Relaxed structures from a DFT study of HNMe2 adsorbed on hydroxylated wurtzite ZnO(0001), with 5.6 bridging OH per nm²

They can include metastable forms and reference structures, such as a clean host or a free molecule. Learned potentials proposed many of the starting structures, and made any amorphous part.

A slab (C2H19NO54Zn48), relaxed in r2SCAN+rVV10 with the first 54 atoms held:
124
Lattice="11.174 0 0 -5.587 9.677 0 0 0 33" pbc="T T F"
H 0.863 1.576 5
H 6.45 1.576 5
H 0.863 4.802 5
H 6.45 4.801 5
H 0.863 8.027 5
H 6.45 8.027 5
O 0.86 1.577 5.964
O 6.447 1.577 5.964
O 3.672 3.197 5.997
O 9.259 3.197 5.997
O 0.86 4.803 5.964
O 6.447 4.803 5.964
O -1.915 6.423 5.997
O 3.672 6.423 5.997
O 0.86 8.028 5.964
O 6.447 8.029 5.964
O -1.915 9.648 5.997
O 3.672 9.649 5.997
Zn 4.475 1.585 6.592
Zn 10.062 1.585 6.592
Zn 1.898 3.19 6.626
Zn 7.486 3.19 6.626
Zn -1.112 4.81 6.592
Zn 4.475 4.81 6.592
Zn -3.688 6.416 6.626
Zn 1.899 6.416 6.626
Zn -1.112 8.036 6.592
Zn 4.475 8.036 6.592
Zn -3.688 9.642 6.626
Zn 1.898 9.642 6.626
O 4.606 1.587 8.586
O 10.193 1.587 8.586
O 1.752 3.179 8.559
O 7.339 3.179 8.559
O -0.981 4.812 8.586
O 4.606 4.812 8.586
O 1.752 6.405 8.559
O 7.339 6.405 8.559
O -0.981 8.038 8.586
O 4.606 8.038 8.586
O -3.836 9.63 8.559
O 1.752 9.63 8.559
Zn 3.638 3.2 9.166
Zn 9.225 3.2 9.166
Zn -1.949 6.425 9.166
Zn 3.638 6.425 9.166
Zn -1.949 9.651 9.166
Zn 3.638 9.651 9.166
Zn 0.864 1.565 9.272
Zn 6.451 1.565 9.272
Zn 0.864 4.791 9.272
Zn 6.451 4.79 9.272
Zn 0.864 8.016 9.272
Zn 6.451 8.016 9.272
O 3.583 3.193 11.127
O 9.168 3.193 11.127
O -2.007 6.418 11.128
O 3.579 6.424 11.126
O -2.008 9.64 11.126
O 3.58 9.645 11.128
O 0.888 1.575 11.231
O 6.477 1.575 11.228
O 0.888 4.801 11.231
O 6.477 4.801 11.228
O 0.887 8.028 11.232
O 6.474 8.024 11.232
Zn 4.559 1.576 11.666
Zn 10.143 1.581 11.674
Zn -1.031 4.806 11.674
Zn 4.559 4.811 11.666
Zn -1.03 8.03 11.677
Zn 4.557 8.035 11.677
Zn 1.781 3.188 11.959
Zn 7.366 3.188 11.96
Zn 1.78 6.415 11.958
Zn 7.366 6.411 11.963
Zn -3.807 9.638 11.958
Zn 1.779 9.642 11.964
O 4.536 1.564 13.59
O 10.123 1.581 13.6
O -1.051 4.804 13.6
O 4.535 4.822 13.589
O -1.052 8.025 13.604
O 4.536 8.038 13.604
O 1.806 3.19 13.969
O 7.384 3.189 13.964
O 1.796 6.416 13.969
O 7.383 6.412 13.973
O -3.79 9.64 13.969
O 1.796 9.644 13.973
Zn 3.739 3.193 14.273
Zn 9.296 3.192 14.304
Zn -1.874 6.414 14.309
Zn 3.714 6.426 14.303
Zn -1.873 9.637 14.304
Zn 3.713 9.649 14.309
Zn 0.675 1.579 14.562
Zn 6.253 1.586 14.585
Zn 0.674 4.802 14.561
Zn 6.253 4.796 14.585
Zn 0.676 8.031 14.568
Zn 6.264 8.027 14.568
O -0.318 3.193 15.697
O 5.281 3.196 15.679
O -0.308 6.414 15.703
O 5.27 6.424 15.7
O -0.318 9.643 15.7
O 5.279 9.651 15.703
H 2.748 1.92 16.443
H 2.734 4.488 16.408
H -0.466 3.195 16.646
H 4.981 3.207 16.602
H -0.447 6.419 16.653
H 5.149 6.403 16.652
H -0.441 9.671 16.652
H 5.14 9.654 16.653
C 2.69 2.01 17.533
C 2.674 4.426 17.5
H 1.623 1.987 17.807
H 1.606 4.443 17.771
N 3.371 3.229 17.949
H 3.157 5.314 17.908
H 3.186 1.14 17.964
H 3.447 3.243 18.959
